Relaxed surfaces of CaLa2Fe3C6 (Amm2)

Miller indices refer to the conventional cell with roughly a = 3.9 Å, b = 13.8 Å, c = 6.1 Å. A slab's termination, or an adsorbate's site, needn't be the most stable one. Unless it was free, the lattice is the bulk crystal's, which may come from another functional.

A (111) slab (48 C, 8 Ca, 24 Fe and 16 La atoms), relaxed in r2SCAN with the first 38 atoms held:
96
Lattice="8.5283 0 0 -0.4799 12.0031 0 0 0 28.411" pbc="T T F"
Fe 7.607 4.628 11.828
Fe 3.103 10.629 11.828
C 1.101 2.195 11.944
C 5.125 8.196 11.944
La 5.802 2.029 12.129
La 1.298 8.03 12.129
C 3.658 0.389 12.655
C 7.683 6.39 12.655
Fe 2.78 2.146 12.915
Fe 6.804 8.147 12.915
C 0.301 5.654 13.005
C 4.325 11.655 13.005
La 4.966 5.571 13.205
La 0.462 11.572 13.205
C 2.857 3.94 13.755
C 6.881 9.941 13.755
Fe 1.973 5.652 13.992
Fe 5.997 11.654 13.992
C 3.981 3.154 14.071
C 8.005 9.156 14.071
Ca 0.184 3.137 14.34
Ca 4.208 9.138 14.34
C 6.602 1.487 14.881
C 2.098 7.489 14.881
Fe 5.681 3.182 15.088
Fe 1.177 9.184 15.088
C 7.703 0.749 15.204
C 3.199 6.751 15.204
La 3.876 0.583 15.389
La 7.9 6.585 15.389
C 5.757 4.945 15.915
C 1.252 10.946 15.915
Fe 0.854 0.7 16.175
Fe 4.878 6.702 16.175
C 6.903 4.208 16.265
C 2.399 10.21 16.265
La 3.04 4.125 16.465
La 7.064 10.127 16.465
Ca 3.864 5.734 8.054
Ca 7.889 11.736 8.054
C 1.873 4.302 8.619
C 5.897 10.304 8.619
Fe 1.046 5.972 8.717
Fe 5.07 11.974 8.717
La 7.696 3.448 8.985
C 2.962 3.639 8.958
La 3.192 9.45 8.985
C 6.986 9.64 8.959
C 5.548 1.795 9.436
C 1.043 7.796 9.436
Fe 4.668 3.557 9.692
Fe 0.163 9.558 9.692
C 6.754 1.158 9.767
C 2.25 7.159 9.766
La 2.868 1.075 9.944
La 6.892 7.076 9.945
C 4.809 5.386 10.466
C 0.305 11.388 10.466
Fe 8.418 1.108 10.697
Fe 3.914 7.109 10.696
C 5.929 4.596 10.792
C 1.425 10.598 10.792
Ca 2.095 4.574 11.225
Ca 6.119 10.576 11.225
C 0.001 2.929 11.604
C 4.025 8.931 11.604
C 0.912 2.481 17.074
C 4.937 8.483 17.074
Fe 0.019 4.21 17.295
Fe 4.043 10.211 17.295
C 2.032 1.728 17.396
C 6.056 7.729 17.396
Ca 6.893 1.741 17.461
Ca 2.389 7.743 17.461
C 0.102 6 18.128
C 4.126 12.002 18.127
Fe 3.699 1.665 18.351
C 1.269 5.302 18.448
Fe 7.723 7.666 18.351
C 5.293 11.303 18.448
La 5.986 5.19 18.699
La 1.482 11.192 18.699
C 3.829 3.593 19.233
C 7.853 9.595 19.233
C 4.821 2.699 19.403
Fe 2.969 5.239 19.355
C 0.317 8.701 19.403
Fe 6.993 11.241 19.355
La 1.262 2.844 19.723
La 5.286 8.845 19.723
Fe 5.61 0.963 19.777
Fe 1.106 6.965 19.777
C 0.197 0.546 20.067
C 7.528 1.087 20.121
C 4.222 6.547 20.068
C 3.024 7.088 20.122

A (100) slab (36 C, 6 Ca, 18 Fe and 12 La atoms), relaxed in r2SCAN:
72
Lattice="5.9822 0 0 0 13.7635 0 0 0 27.7988" pbc="T T F"
La 0.002 4.518 8.133
La 0.002 9.245 8.133
Ca 5.941 0 8.214
C 1.232 1.621 9.747
C 1.232 12.142 9.747
Fe 2.41 0 9.77
Fe 2.412 4.572 9.809
C 1.311 6.201 9.764
Fe 5.364 6.882 9.773
C 1.311 7.563 9.764
Fe 2.412 9.192 9.809
Fe 5.352 2.289 9.87
C 1.212 3.001 9.852
C 4.229 3.904 9.918
C 4.276 5.296 9.895
C 4.276 8.468 9.895
C 4.229 9.86 9.918
C 1.212 10.762 9.852
Fe 5.352 11.474 9.87
C 4.307 0.679 10
C 4.307 13.085 10
La 2.944 2.255 11.829
Ca 3.031 6.882 11.808
La 2.944 11.508 11.829
Ca 0.039 0 11.931
La 5.975 4.616 11.91
La 5.975 9.147 11.91
Fe 2.391 0 13.899
C 4.31 0.684 13.899
C 1.27 1.586 13.899
Fe 5.395 2.292 13.899
C 1.24 2.99 13.899
C 4.234 3.891 13.899
Fe 2.422 4.585 13.899
C 4.267 5.298 13.899
C 1.344 6.201 13.899
Fe 5.387 6.882 13.899
C 1.344 7.563 13.899
C 4.267 8.465 13.899
Fe 2.422 9.179 13.899
C 4.234 9.872 13.899
C 1.24 10.773 13.899
Fe 5.395 11.471 13.899
C 1.27 12.178 13.899
C 4.31 13.08 13.899
Ca 0.039 0 15.868
La 5.975 4.616 15.889
La 5.975 9.147 15.889
La 2.944 2.255 15.97
Ca 3.031 6.882 15.991
La 2.944 11.508 15.97
C 4.307 0.679 17.799
C 4.307 13.085 17.799
Fe 5.352 2.289 17.928
C 1.212 3.001 17.946
C 4.229 3.904 17.881
C 4.276 5.296 17.904
C 4.276 8.468 17.904
C 4.229 9.86 17.881
C 1.212 10.762 17.946
Fe 5.352 11.474 17.928
Fe 2.41 0 18.029
Fe 2.412 4.572 17.99
C 1.311 6.201 18.035
Fe 5.364 6.882 18.026
C 1.311 7.563 18.035
Fe 2.412 9.192 17.99
C 1.232 1.621 18.052
C 1.232 12.142 18.052
Ca 5.941 0 19.585
La 0.002 4.518 19.666
La 0.002 9.245 19.666

A (102) slab (36 C, 6 Ca, 18 Fe and 12 La atoms, net moment 1.6 μB), relaxed in r2SCAN with the first 24 atoms held:
72
Lattice="8.5283 0 0 -2.578 8.1293 0 0 0 28.6161" pbc="T T F"
C 5.907 3.007 12.633
C 1.08 6.539 12.633
C 1.101 0.349 12.707
C 0 1.155 12.707
C 4.783 3.853 12.659
C 2.227 5.724 12.659
La 5.802 0.123 12.809
La -1.636 5.568 12.809
Ca 2.11 2.883 12.872
Fe 7.607 2.624 13.576
Fe 3.899 5.326 13.563
Fe 0.202 8.044 13.576
C 3.981 0.375 15.04
C -0.846 3.908 15.04
C 2.857 1.221 15.066
C 0.301 3.092 15.066
C 5.125 5.847 15.113
C 4.024 6.653 15.113
La 4.966 2.936 15.216
La 1.298 5.621 15.216
Ca 0.184 0.252 15.279
Fe 1.973 2.695 15.969
Fe 6.804 5.413 15.983
Fe 3.103 8.122 15.983
C 3.792 0.161 7.964
C 2.753 0.955 7.98
C 0.078 2.913 7.98
C -0.993 3.663 7.964
La 4.829 2.672 8.063
La 1.087 5.41 8.063
C 4.921 5.619 8.092
C 3.868 6.39 8.092
Ca 5.921 8.09 8.151
Fe 1.792 2.448 8.665
Fe 6.608 5.164 8.763
Fe 2.924 7.86 8.763
C 6.743 0.249 10.223
C 5.604 1.083 10.183
C 3.056 3.019 10.217
C 1.954 3.825 10.217
C -0.662 5.669 10.183
C -1.801 6.502 10.223
La 2.872 0.1 10.495
La -0.773 2.768 10.495
Ca 4.036 5.514 10.54
Fe 4.724 2.578 11.125
Fe 1.029 5.282 11.125
Fe 5.827 7.961 11.15
C 6.88 0.421 17.517
C 5.734 1.242 17.494
C 3.192 3.199 17.503
C 2.084 4.01 17.503
C -0.55 5.841 17.494
C -1.678 6.686 17.517
La 3.029 0.296 17.604
La -0.634 2.977 17.604
Ca 4.197 5.733 17.645
Fe 0.015 0.02 18.395
Fe 4.857 2.742 18.411
Fe 1.145 5.458 18.411
C 1.284 0.623 19.887
C 0.205 1.412 19.887
C 6.093 3.264 19.86
C 4.976 4.035 19.941
C 2.341 5.963 19.941
C 1.27 6.795 19.86
La 6.022 0.387 20.035
Ca 2.313 3.16 19.964
La -1.451 5.857 20.035
Fe 2.895 0.078 20.594
Fe -0.801 2.783 20.594
Fe 3.941 5.384 20.599

A (131) slab (48 C, 8 Ca, 24 Fe and 16 La atoms), relaxed in r2SCAN with the first 48 atoms held:
96
Lattice="8.5283 0 0 -0.3441 14.4476 0 0 0 25.0402" pbc="T T F"
Fe 3.019 0.723 10.536
Fe 0.125 3.118 10.528
Fe 5.748 5.539 10.536
Fe 2.847 7.947 10.536
Fe -0.047 10.341 10.528
Fe 5.576 12.763 10.536
Ca 8.516 0.028 10.817
La 5.661 2.372 10.794
La 2.726 4.78 10.769
Ca 8.344 7.252 10.817
La 5.489 9.596 10.794
La 2.554 12.003 10.769
C 4.548 7.017 10.948
C 4.376 14.241 10.948
C 1.797 2.227 10.955
C 7.427 4.684 10.998
C 1.625 9.451 10.955
C 7.255 11.908 10.998
C 2.944 2.228 11.771
C 0 4.71 11.804
C 5.671 7.07 11.793
C 2.772 9.452 11.771
C -0.172 11.934 11.804
C 5.499 14.294 11.793
Fe 6.728 0.798 13.237
Fe 3.822 3.219 13.244
Fe 0.921 5.627 13.244
Fe 6.556 8.022 13.237
Fe 3.65 10.443 13.244
Fe 0.749 12.851 13.244
La 3.734 0.053 13.502
La 0.8 2.46 13.477
Ca 6.418 4.932 13.525
La 3.562 7.276 13.502
La 0.628 9.684 13.477
Ca 6.246 12.156 13.525
C 5.501 2.364 13.706
C 2.622 4.697 13.657
C 8.228 7.131 13.663
C 5.329 9.588 13.706
C 2.45 11.921 13.657
C 8.056 14.355 13.663
C 6.602 2.391 14.512
C 3.745 4.751 14.501
C 0.846 7.132 14.479
C 6.43 9.614 14.512
C 3.573 11.974 14.501
C 0.674 14.356 14.479
Fe 5.028 3.118 7.831
Fe 4.856 10.341 7.831
Fe 7.941 0.696 7.902
Fe 2.163 5.529 7.887
Fe 7.769 7.92 7.902
Fe 1.991 12.753 7.887
C 6.652 2.111 8.223
C 3.755 4.54 8.222
La 7.581 4.691 8.23
La 4.695 7.094 8.19
C 6.48 9.335 8.223
C 3.583 11.764 8.222
La 7.409 11.915 8.23
La 4.523 14.317 8.19
Ca 1.939 2.303 8.289
C 0.854 6.977 8.275
Ca 1.767 9.526 8.289
C 0.682 14.2 8.275
C 7.76 2.234 9.095
C 4.885 4.592 9.098
C 1.918 7.078 9.143
C 7.588 9.458 9.095
C 4.713 11.816 9.098
C 1.746 14.302 9.143
Fe 1.965 0.895 15.882
Fe 7.586 3.337 15.909
Fe 4.691 5.729 15.863
Fe 1.793 8.119 15.882
Fe 7.414 10.561 15.909
Fe 4.519 12.953 15.863
La 7.397 0.285 16.233
Ca 4.536 2.773 16.211
La 7.225 7.509 16.233
Ca 4.364 9.997 16.211
C 0.762 2.444 16.333
C 6.348 4.943 16.316
La 1.651 5.119 16.26
C 0.59 9.668 16.333
C 6.176 12.167 16.316
La 1.479 12.343 16.26
C 3.592 0.033 16.417
C 3.42 7.257 16.417
C 4.873 0.29 16.613
C 2.048 2.617 16.635
C 4.701 7.514 16.613
C 1.876 9.841 16.635
C 7.617 5.022 16.743
C 7.445 12.246 16.743
